Relaxed structures: I41md NbP(001) on Fm-3m ZrC(100)

1 cell of NbP(001) on 1 of ZrC(100), with [100] along [011]; the film is strained by −0.2% and −0.2% in the plane and +0.3% along its normal. The learned potential PET-MAD placed the film on the substrate, for up to three pairs of terminations. DFT then relaxed up to 6 Å on each side of the interface, with the rest of the substrate held and the rest of the film rigid, and the same atoms of each slab alone.

The interface (5 C, 5 Nb, 5 P and 5 Zr atoms), relaxed in r2SCAN+rVV10:
20
Lattice="3.3272 0 0 0 3.3272 0 0 0 38.4" pbc="T T F"
C 1.662 1.66 7.357
Zr 3.324 3.326 7.433
Zr 1.662 1.665 9.725
C 3.324 3.325 9.687
Zr 0 0 12.046
C 1.664 1.664 12.046
C 0.001 0 14.404
Zr 1.664 1.663 14.386
Zr 0.002 0 16.681
C 1.665 1.663 16.737
Nb 1.666 1.663 18.878
P 0.002 3.327 19.729
Nb 0.004 1.663 21.684
P 1.667 3.327 22.624
Nb 0.004 3.326 24.525
P 1.669 1.664 25.474
Nb 1.675 3.326 27.365
P 0.01 1.662 28.335
Nb 1.678 1.658 30.272
P 0.012 3.322 31.16

The slab of Fm-3m ZrC(100) alone (5 C and 5 Zr atoms), relaxed in r2SCAN+rVV10:
10
Lattice="3.3272 0 0 0 3.3272 0 0 0 22.4" pbc="T T F"
C 1.662 1.66 6.514
Zr 3.324 3.326 6.59
C 3.324 3.325 8.845
Zr 1.662 1.665 8.883
Zr 0 0 11.203
C 1.664 1.664 11.203
Zr 1.664 1.663 13.547
C 0 3.327 13.571
Zr 0.001 3.325 15.829
C 1.664 1.664 15.88

The strained slab of I41md NbP(001) alone (5 Nb and 5 P atoms), relaxed in r2SCAN+rVV10:
10
Lattice="3.3272 0 0 0 3.3272 0 0 0 25.6" pbc="T T F"
Nb 1.673 1.664 6.635
P 0.01 0 7.454
Nb 0.011 1.663 9.367
P 1.675 0 10.331
Nb 0.011 3.327 12.234
P 1.677 1.664 13.183
Nb 1.683 3.327 15.074
P 0.018 1.662 16.044
Nb 1.685 1.658 17.981
P 0.02 3.322 18.869
